Relaxed surfaces of Pd3S2 (R32)

Miller indices refer to the conventional cell with roughly a = 6.2 Å, c = 7.9 Å. A slab's termination, or an adsorbate's site, needn't be the most stable one. Unless it was free, the lattice is the bulk crystal's, which may come from another functional.

A (10-11) slab with C added as an adsorbate (1 C, 12 Pd and 8 S atoms), relaxed in RPBE with the first 10 atoms held:
21
Lattice="4.3789 4.4906 0 -4.6051 4.4906 0 0 0 21.0926" pbc="T T F"
Pd 0.025 1.296 6.022
S 0.845 3.544 6.001
Pd -0.088 5.786 6.022
S 0.732 8.034 6.001
Pd -1.378 3.461 7.018
Pd 3.114 3.461 7.018
S -1.405 5.671 8.087
S 3.087 5.671 8.087
Pd -3.594 4.545 8.282
Pd 0.898 4.545 8.282
Pd -0.204 6.727 9.79
Pd -0.635 1.113 10.442
S -3.326 4.026 10.543
S 1.043 3.776 10.573
Pd -1.098 4.145 11.674
Pd 2.838 3.157 11.967
Pd 1.193 5.545 12.129
Pd -3.424 5.383 12.501
S -1.013 1.852 12.664
C -1.462 5.801 12.802
S -0.346 6.58 13.79

A (10-11) slab with O added as an adsorbate (1 O, 12 Pd and 8 S atoms), relaxed in RPBE with the first 10 atoms held:
21
Lattice="4.3789 4.4906 0 -4.6051 4.4906 0 0 0 21.0926" pbc="T T F"
Pd 0.025 1.296 6.022
S 0.845 3.544 6.001
Pd -0.088 5.786 6.022
S 0.732 8.034 6.001
Pd -1.378 3.461 7.018
Pd 3.114 3.461 7.018
S -1.405 5.671 8.087
S 3.087 5.671 8.087
Pd -3.594 4.545 8.282
Pd 0.898 4.545 8.282
Pd -0.094 2.299 9.737
Pd -0.178 6.738 9.809
S 1.09 4.099 10.615
S -3.432 4.076 10.654
Pd 3.316 4.535 11.281
Pd -1.193 4.2 11.586
Pd -3.388 5.696 12.387
Pd 1 5.688 12.371
S -1.081 1.928 12.75
S -1.175 5.842 13.302
O -1.185 5.278 14.697

A (10-11) slab with O added as an adsorbate (1 O, 12 Pd and 8 S atoms), relaxed in RPBE with the first 10 atoms held:
21
Lattice="4.3789 4.4906 0 -4.6051 4.4906 0 0 0 21.0926" pbc="T T F"
Pd 0.025 1.296 6.022
S 0.845 3.544 6.001
Pd -0.088 5.786 6.022
S 0.732 8.034 6.001
Pd -1.378 3.461 7.018
Pd 3.114 3.461 7.018
S -1.405 5.671 8.087
S 3.087 5.671 8.087
Pd -3.594 4.545 8.282
Pd 0.898 4.545 8.282
Pd -0.041 2.189 9.742
Pd -0.415 6.066 10.35
S -3.523 3.729 10.543
S 1.08 3.983 10.619
Pd 3.314 3.985 11.56
Pd -1.274 3.769 11.748
Pd -3.506 5.561 12.149
Pd 1.085 5.236 12.6
S -1.202 6.108 12.646
S -1.122 1.603 12.884
O -0.827 1.651 14.366

A (10-11) slab (12 Pd and 8 S atoms), relaxed in RPBE with the first 10 atoms held:
20
Lattice="4.3789 4.4906 0 -4.6051 4.4906 0 0 0 21.0926" pbc="T T F"
Pd 0.025 1.296 6.022
S 0.845 3.544 6.001
Pd -0.088 5.786 6.022
S 0.732 8.034 6.001
Pd -1.378 3.461 7.018
Pd 3.114 3.461 7.018
S -1.405 5.671 8.087
S 3.087 5.671 8.087
Pd -3.594 4.545 8.282
Pd 0.898 4.545 8.282
Pd -0.232 6.754 9.799
Pd -0.176 2.269 9.852
S -3.424 4.112 10.616
S 1.064 4.121 10.614
Pd 3.297 4.313 11.524
Pd -1.189 4.379 11.479
Pd 1.175 1.268 12.317
Pd 1.052 5.796 12.293
S -1.079 2.072 12.412
S -1.206 6.559 12.527

A (10-11) slab with CO added as an adsorbate (1 C, 1 O, 12 Pd and 8 S atoms), relaxed in RPBE with the first 10 atoms held:
22
Lattice="4.3789 4.4906 0 -4.6051 4.4906 0 0 0 21.0926" pbc="T T F"
Pd 0.025 1.296 6.022
S 0.845 3.544 6.001
Pd -0.088 5.786 6.022
S 0.732 8.034 6.001
Pd -1.378 3.461 7.018
Pd 3.114 3.461 7.018
S -1.405 5.671 8.087
S 3.087 5.671 8.087
Pd -3.594 4.545 8.282
Pd 0.898 4.545 8.282
Pd -0.316 1.344 10.29
Pd -0.421 5.781 10.4
S 0.741 3.612 10.534
S 0.618 8.02 10.5
Pd -1.496 3.486 11.594
Pd 3 3.525 11.552
S -1.537 5.759 12.533
S -1.282 1.255 12.559
Pd -3.694 4.831 12.556
Pd 0.779 4.696 12.821
C 0.808 4.555 14.762
O 0.838 4.423 15.906
